Relaxed structures: P-3m1 Ge2As2Te5(0001) on P63/mmc WS2(0001)

4 cells of Ge2As2Te5(0001) on 7 of WS2(0001), with [1-210] along [5-4-10]; the film is strained by +1.9% and +1.9% in the plane and −1.6% along its normal. The learned potential PET-MAD placed the film on the substrate, for up to three pairs of terminations. DFT then relaxed up to 6 Å on each side of the interface, with the rest of the substrate held and the rest of the film rigid, and the same atoms of each slab alone.

The strained slab of P-3m1 Ge2As2Te5(0001) alone (16 As, 16 Ge and 40 Te atoms), relaxed in r2SCAN+rVV10:
72
Lattice="-1.5837 8.2292 0 -6.3348 -5.4861 0 0 0 43.2" pbc="T T F"
Te -4.671 0.712 6.49
Te -1.503 3.455 6.492
Te -5.462 4.827 6.49
Te -2.295 7.569 6.488
As -6.114 -3.976 8.017
As -2.947 -1.232 8.017
As -6.907 0.141 8.018
As -3.74 2.883 8.018
Te -5.479 -1.572 9.832
Te -2.312 1.171 9.832
Te -6.271 2.543 9.833
Te -3.104 5.286 9.832
Ge -4.58 0.613 11.538
Ge -1.412 3.356 11.538
Ge -5.372 4.728 11.538
Ge -2.204 7.471 11.538
Te -6.276 -3.822 13.294
Te -3.108 -1.079 13.294
Te -7.068 0.293 13.294
Te -3.9 3.036 13.294
Ge -5.374 -1.675 15.042
Ge -2.207 1.068 15.042
Ge -6.166 2.439 15.042
Ge -2.998 5.182 15.042
Te -4.682 0.737 16.728
Te -1.514 3.481 16.728
Te -5.474 4.852 16.728
Te -2.306 7.595 16.728
As -6.168 -3.97 18.57
As -3 -1.227 18.57
As -6.96 0.144 18.57
As -3.792 2.887 18.57
Te -5.458 -1.569 20.07
Te -2.29 1.174 20.07
Te -6.25 2.546 20.07
Te -3.082 5.289 20.07
Te -4.654 0.707 23.134
Te -1.486 3.451 23.134
Te -5.446 4.822 23.134
Te -2.278 7.565 23.134
As -6.123 -4 24.634
As -2.956 -1.257 24.634
As -6.915 0.114 24.634
As -3.748 2.857 24.634
Te -5.471 -1.548 26.499
Te -2.304 1.195 26.499
Te -6.263 2.567 26.499
Te -3.096 5.31 26.499
Ge -4.58 0.613 28.155
Ge -1.412 3.356 28.155
Ge -5.372 4.728 28.155
Ge -2.204 7.471 28.155
Te -6.276 -3.822 29.912
Te -3.108 -1.079 29.912
Te -7.068 0.293 29.912
Te -3.9 3.036 29.912
Ge -5.374 -1.675 31.66
Ge -2.207 1.068 31.66
Ge -6.166 2.439 31.66
Ge -2.998 5.182 31.66
Te -4.683 0.744 33.336
Te -1.515 3.487 33.336
Te -5.474 4.859 33.336
Te -2.307 7.602 33.336
As -6.179 -3.966 35.144
As -3.011 -1.223 35.144
As -6.971 0.148 35.144
As -3.803 2.892 35.144
Te -5.473 -1.55 36.673
Te -2.305 1.193 36.673
Te -6.265 2.564 36.673
Te -3.097 5.307 36.673
